Relaxed structures: Fm-3m NiSi2(111) on P-3m1 MgAl2C2(0001)

7 cells of NiSi2(111) on 9 of MgAl2C2(0001), with [3-1-2] along [11-20]; the film is strained by +0.4% and +0.4% in the plane and −0.1% along its normal. The learned potential PET-MAD placed the film on the substrate, for up to three pairs of terminations. DFT then relaxed up to 6 Å on each side of the interface, with the rest of the substrate held and the rest of the film rigid, and the same atoms of each slab alone.

The interface (72 Al, 72 C, 36 Mg, 28 Ni and 56 Si atoms), relaxed in r2SCAN+rVV10:
264
Lattice="10.0986 0 0 -5.0493 8.7457 0 0 0 48" pbc="T T F"
Al 1.682 0.975 6.877
Al 5.049 0.975 6.877
Al 8.415 0.975 6.877
Al -0.001 3.891 6.877
Al 3.365 3.891 6.877
Al 6.732 3.891 6.877
Al -1.684 6.806 6.877
Al 1.682 6.806 6.877
Al 5.049 6.806 6.877
C 0 1.946 7.308
C 3.366 1.946 7.308
C 6.732 1.946 7.308
C -1.683 4.861 7.308
C 1.683 4.861 7.308
C 5.049 4.861 7.308
C -3.367 7.776 7.308
C 0 7.776 7.308
C 3.366 7.776 7.308
Mg 0.001 0.004 8.894
Mg 3.367 0.004 8.894
Mg 6.733 0.004 8.894
Mg -1.682 2.919 8.894
Mg 1.684 2.919 8.894
Mg 5.05 2.919 8.894
Mg -3.365 5.834 8.894
Mg 0.001 5.834 8.894
Mg 3.367 5.834 8.894
C 1.684 0.973 10.45
C 5.05 0.973 10.45
C 8.416 0.973 10.45
C 0.001 3.888 10.45
C 3.367 3.888 10.45
C 6.733 3.888 10.45
C -1.682 6.803 10.45
C 1.684 6.803 10.45
C 5.05 6.803 10.45
Al -0.001 1.945 10.911
Al 3.366 1.945 10.911
Al 6.732 1.945 10.911
Al -1.684 4.86 10.911
Al 1.682 4.86 10.911
Al 5.049 4.86 10.911
Al -3.367 7.775 10.911
Al -0.001 7.775 10.911
Al 3.366 7.775 10.911
Al 1.683 0.972 12.642
Al 5.049 0.972 12.642
Al 8.415 0.972 12.642
Al 0 3.887 12.642
Al 3.366 3.887 12.642
Al 6.732 3.887 12.642
Al -1.683 6.802 12.642
Al 1.683 6.802 12.642
Al 5.049 6.802 12.642
C 0 1.944 13.107
C 3.366 1.944 13.107
C 6.732 1.944 13.107
C -1.683 4.859 13.107
C 1.683 4.859 13.107
C 5.049 4.859 13.107
C -3.366 7.774 13.107
C 0 7.774 13.107
C 3.366 7.774 13.107
Mg 0 0 14.661
Mg 3.366 0 14.661
Mg 6.732 0 14.661
Mg -1.683 2.915 14.661
Mg 1.683 2.915 14.661
Mg 5.049 2.915 14.661
Mg -3.366 5.83 14.661
Mg 0 5.83 14.661
Mg 3.366 5.83 14.661
C 1.683 0.972 16.214
C 5.049 0.972 16.214
C 8.415 0.972 16.214
C 0 3.887 16.214
C 3.366 3.887 16.214
C 6.732 3.887 16.214
C -1.683 6.802 16.214
C 1.683 6.802 16.214
C 5.049 6.802 16.214
Al 0 1.944 16.679
Al 3.366 1.944 16.679
Al 6.732 1.944 16.679
Al -1.683 4.859 16.679
Al 1.683 4.859 16.679
Al 5.049 4.859 16.679
Al -3.366 7.774 16.679
Al 0 7.774 16.679
Al 3.366 7.774 16.679
Al 1.683 0.972 18.403
Al 5.049 0.972 18.403
Al 8.415 0.972 18.403
Al 0 3.887 18.403
Al 3.366 3.887 18.403
Al 6.732 3.887 18.403
Al -1.683 6.802 18.403
Al 1.683 6.802 18.403
Al 5.049 6.802 18.403
C 0 1.944 18.867
C 3.366 1.944 18.867
C 6.732 1.944 18.867
C -1.683 4.859 18.867
C 1.683 4.859 18.867
C 5.049 4.859 18.867
C -3.366 7.774 18.867
C 0 7.774 18.867
C 3.366 7.774 18.867
Mg 0 0 20.421
Mg 3.366 0 20.421
Mg 6.732 0 20.421
Mg -1.683 2.915 20.421
Mg 1.683 2.915 20.421
Mg 5.049 2.915 20.421
Mg -3.366 5.83 20.421
Mg 0 5.83 20.421
Mg 3.366 5.83 20.421
C 1.683 0.972 21.974
C 5.049 0.972 21.974
C 8.415 0.972 21.974
C 0 3.887 21.974
C 3.366 3.887 21.974
C 6.732 3.887 21.974
C -1.683 6.802 21.974
C 1.683 6.802 21.974
C 5.049 6.802 21.974
Al 0 1.944 22.439
Al 3.366 1.944 22.439
Al 6.732 1.944 22.439
Al -1.683 4.859 22.439
Al 1.683 4.859 22.439
Al 5.049 4.859 22.439
Al -3.366 7.774 22.439
Al 0 7.774 22.439
Al 3.366 7.774 22.439
Al 1.678 0.975 24.195
Al 5.055 0.973 24.195
Al 8.431 0.97 24.159
Al -0.006 3.901 24.159
Al 3.372 3.894 24.167
Al 6.724 3.874 24.158
Al -1.684 6.796 24.195
Al 1.686 6.793 24.167
Al 5.04 6.804 24.167
C 6.732 1.932 24.604
C 0.009 1.95 24.603
C -1.693 4.864 24.602
C 1.686 4.858 24.586
C 5.049 4.861 24.586
C 3.364 7.772 24.586
C 3.366 1.934 24.694
C -3.359 7.778 24.695
C -0.008 7.778 24.694
Mg -1.678 2.916 26.11
Mg 4.999 2.985 26.232
Mg 1.672 3.072 26.151
Mg 6.6 5.741 26.151
Mg 0.09 5.842 26.238
Mg 3.365 5.832 26.223
Mg 1.827 8.671 26.152
Mg 5.016 8.662 26.239
Mg -1.688 8.742 26.26
C 8.365 0.958 27.541
C 0.038 3.843 27.541
C 6.751 3.94 27.54
C 3.351 3.887 27.606
C 1.695 6.812 27.604
C 5.053 6.781 27.61
Al 6.863 2.088 28.249
Al 5.044 4.84 28.228
Al 1.673 4.867 28.234
Al 3.378 7.774 28.235
C 1.567 0.857 28.33
C 5.024 1.137 28.348
Al -0.186 1.975 28.253
Al -1.617 4.677 28.253
C -1.524 6.747 28.343
Al 3.178 2.132 28.517
Al -3.438 7.503 28.526
Al 0.272 7.844 28.529
Si 1.299 0.62 30.248
Si 4.933 1.497 30.259
Si -1.167 6.656 30.255
Si -1.677 2.926 30.5
Si 1.93 4.23 30.601
Si 5.487 5.402 30.606
Si 2.694 7.887 30.597
Ni 2.756 2.112 31.204
Ni -3.199 7.165 31.2
Ni 0.451 8.22 31.203
Ni 9.24 0.891 31.267
Ni 6.251 3.233 31.268
Ni -0.326 4.646 31.276
Ni 3.373 5.832 31.432
Si 3.37 0.001 31.866
Si 7.008 1.184 31.915
Si 0.535 2.56 31.917
Si -2.472 5.011 31.921
Si 4.13 3.737 31.98
Si 1.185 6.217 31.989
Si 4.8 7.54 31.983
Si 9.169 0.849 33.524
Si 2.677 2.095 33.491
Si 6.247 3.309 33.525
Si -0.263 4.61 33.532
Si -3.142 7.111 33.489
Si 0.469 8.31 33.49
Si 3.368 5.837 33.631
Ni 3.362 0.006 34.296
Ni 6.979 1.224 34.299
Ni 0.5 2.526 34.302
Ni -2.44 5.011 34.302
Ni 4.09 3.745 34.351
Ni 1.193 6.252 34.352
Ni 4.81 7.507 34.351
Si 8.411 2.919 35.042
Si 1.206 0.434 35.053
Si 4.811 1.654 35.054
Si 1.921 4.167 35.073
Si 5.522 5.418 35.078
Si -0.984 6.667 35.054
Si 2.64 7.915 35.076
Si 3.347 0.008 36.639
Si 6.953 1.257 36.639
Si 0.461 2.506 36.639
Si 4.068 3.756 36.639
Si -2.424 5.005 36.639
Si 1.183 6.255 36.639
Si 4.789 7.504 36.639
Ni 1.181 0.424 37.382
Ni 4.788 1.673 37.382
Ni 8.395 2.922 37.382
Ni 1.903 4.172 37.382
Ni 5.509 5.421 37.382
Ni -0.983 6.671 37.382
Ni 2.624 7.92 37.382
Si 9.117 0.84 38.171
Si 2.625 2.09 38.171
Si 6.232 3.339 38.171
Si -0.26 4.589 38.171
Si 3.346 5.838 38.171
Si -3.146 7.087 38.171
Si 0.461 8.337 38.171
Si 1.178 0.425 39.745
Si 4.785 1.674 39.745
Si 8.391 2.924 39.745
Si 1.899 4.173 39.745
Si 5.506 5.422 39.745
Si -0.986 6.672 39.745
Si 2.621 7.921 39.745
Ni 9.112 0.841 40.457
Ni 2.62 2.09 40.457
Ni 6.226 3.34 40.457
Ni -0.266 4.589 40.457
Ni 3.341 5.838 40.457
Ni -3.151 7.088 40.457
Ni 0.456 8.337 40.457
Si 3.342 0.009 41.213
Si 6.948 1.259 41.213
Si 0.456 2.508 41.213
Si 4.063 3.757 41.213
Si -2.429 5.007 41.213
Si 1.178 6.256 41.213
Si 4.784 7.506 41.213

The strained slab of Fm-3m NiSi2(111) alone (28 Ni and 56 Si atoms), relaxed in r2SCAN+rVV10:
84
Lattice="10.0986 0 0 -5.0493 8.7457 0 0 0 24" pbc="T T F"
Si 1.226 0.419 6.686
Si 4.833 1.669 6.686
Si -1.659 2.918 6.686
Si 1.948 4.168 6.686
Si 5.554 5.417 6.686
Si -0.938 6.666 6.686
Si 2.669 7.916 6.686
Ni 9.16 0.833 7.396
Ni 2.668 2.082 7.396
Ni 6.275 3.331 7.396
Ni -0.217 4.581 7.396
Ni 3.39 5.83 7.396
Ni -3.102 7.08 7.396
Ni 0.504 8.329 7.396
Si 6.997 1.246 8.088
Si 0.505 2.495 8.088
Si 4.111 3.745 8.088
Si -2.381 4.994 8.088
Si 1.226 6.244 8.088
Si 4.833 7.493 8.088
Si -1.659 8.742 8.088
Si 9.154 0.834 9.672
Si 2.662 2.083 9.672
Si 6.269 3.333 9.672
Si -0.223 4.582 9.672
Si 3.384 5.832 9.672
Si -3.108 7.081 9.672
Si 0.498 8.33 9.672
Ni 6.986 1.247 10.449
Ni 0.494 2.496 10.449
Ni 4.101 3.746 10.449
Ni -2.391 4.995 10.449
Ni 1.215 6.245 10.449
Ni 4.822 7.494 10.449
Ni -1.67 8.743 10.449
Si 1.214 0.412 11.219
Si 4.82 1.662 11.219
Si -1.672 2.911 11.219
Si 1.935 4.16 11.219
Si 5.542 5.41 11.219
Si -0.95 6.659 11.219
Si 2.656 7.909 11.219
Si 6.978 1.248 12.782
Si 0.486 2.497 12.782
Si 4.093 3.746 12.782
Si -2.399 4.996 12.782
Si 1.208 6.245 12.782
Si 4.814 7.495 12.782
Si -1.678 8.744 12.782
Ni 1.206 0.414 13.525
Ni 4.813 1.664 13.525
Ni -1.679 2.913 13.525
Ni 1.928 4.162 13.525
Ni 5.534 5.412 13.525
Ni -0.958 6.661 13.525
Ni 2.649 7.911 13.525
Si 9.142 0.831 14.315
Si 2.65 2.08 14.315
Si 6.257 3.33 14.315
Si -0.235 4.579 14.315
Si 3.372 5.829 14.315
Si -3.121 7.078 14.315
Si 0.486 8.327 14.315
Si 1.203 0.415 15.888
Si 4.81 1.665 15.888
Si -1.682 2.914 15.888
Si 1.924 4.163 15.888
Si 5.531 5.413 15.888
Si -0.961 6.662 15.888
Si 2.646 7.912 15.888
Ni 9.137 0.832 16.6
Ni 2.645 2.081 16.6
Ni 6.252 3.33 16.6
Ni -0.241 4.58 16.6
Ni 3.366 5.829 16.6
Ni -3.126 7.079 16.6
Ni 0.481 8.328 16.6
Si 3.367 0 17.356
Si 6.973 1.249 17.356
Si 0.482 2.499 17.356
Si 4.088 3.748 17.356
Si -2.404 4.997 17.356
Si 1.203 6.247 17.356
Si 4.81 7.496 17.356
